Relaxed structures from a DFT study of the etch step CCl4(g) → CCl3 (on 2 Ta) + Cl (on 1 Ta), where the CCl3 is held only through its Cl, with no bond from its C to the surface (CCl4 breaking its C-Cl bond) on bare cubic TaN(100), distorted

They can include metastable forms and reference structures, such as a clean host or a free molecule. Learned potentials proposed many of the starting structures, and made any amorphous part.

A slab (48 N and 48 Ta atoms), relaxed in r2SCAN+rVV10 with the first 32 atoms held:
96
Lattice="12.4087 0 0 0 12.4087 0 0 0 22.5" pbc="T T F"
N 0 0 6
N 3.102 0 6
N 6.204 0 6
N 9.306 0 6
Ta 1.551 1.551 6
Ta 4.653 1.551 6
Ta 7.755 1.551 6
Ta 10.858 1.551 6
N 0 3.102 6
N 3.102 3.102 6
N 6.204 3.102 6
N 9.306 3.102 6
Ta 1.551 4.653 6
Ta 4.653 4.653 6
Ta 7.755 4.653 6
Ta 10.858 4.653 6
N 0 6.204 6
N 3.102 6.204 6
N 6.204 6.204 6
N 9.306 6.204 6
Ta 1.551 7.755 6
Ta 4.653 7.755 6
Ta 7.755 7.755 6
Ta 10.858 7.755 6
N 0 9.306 6
N 3.102 9.306 6
N 6.204 9.306 6
N 9.306 9.306 6
Ta 1.551 10.858 6
Ta 4.653 10.858 6
Ta 7.755 10.858 6
Ta 10.858 10.858 6
N 4.607 1.362 8.102
N 10.846 1.38 8.146
N 1.596 1.74 8.102
N 7.768 1.722 8.146
Ta 9.449 3.104 8.114
N 1.596 4.464 8.102
N 7.764 4.483 8.144
N 4.607 4.842 8.102
N 10.851 4.825 8.145
Ta 9.166 6.205 8.115
N 4.607 7.567 8.103
N 10.847 7.585 8.146
N 1.599 7.945 8.103
N 7.765 7.926 8.147
Ta 9.447 9.306 8.114
N 1.598 10.67 8.102
N 7.763 10.687 8.145
N 4.607 11.047 8.102
N 10.849 11.028 8.145
Ta 9.165 12.407 8.115
Ta 0.149 0 8.194
Ta 2.886 0.001 8.161
Ta 6.293 0.002 8.23
Ta 3.319 3.102 8.161
Ta 6.057 3.101 8.194
Ta 12.319 3.101 8.23
Ta 0.15 6.206 8.194
Ta 2.885 6.204 8.161
Ta 6.293 6.205 8.231
Ta 3.32 9.307 8.16
Ta 6.055 9.306 8.194
Ta 12.321 9.305 8.23
Ta 7.627 1.434 10.245
Ta 4.773 1.471 10.222
Ta 1.432 1.629 10.221
Ta 10.983 1.669 10.243
Ta 10.985 4.538 10.243
Ta 1.431 4.575 10.221
Ta 4.774 4.732 10.222
Ta 7.628 4.77 10.243
Ta 7.629 7.637 10.244
Ta 4.773 7.678 10.222
Ta 1.431 7.835 10.223
Ta 10.985 7.874 10.244
Ta 10.986 10.741 10.243
Ta 1.431 10.778 10.222
Ta 4.773 10.935 10.221
Ta 7.629 10.974 10.243
N 9.297 0.001 10.347
N 9.317 3.103 10.348
N 9.297 6.204 10.349
N 9.317 9.307 10.347
N 3.067 0 10.362
N 3.137 3.103 10.362
N 3.068 6.204 10.362
N 3.138 9.307 10.363
N 12.377 0 10.543
N 6.237 3.102 10.543
N 12.376 6.205 10.542
N 6.238 9.306 10.544
N 6.178 0 10.917
N 0.026 3.101 10.916
N 6.178 6.205 10.919
N 0.026 9.306 10.922
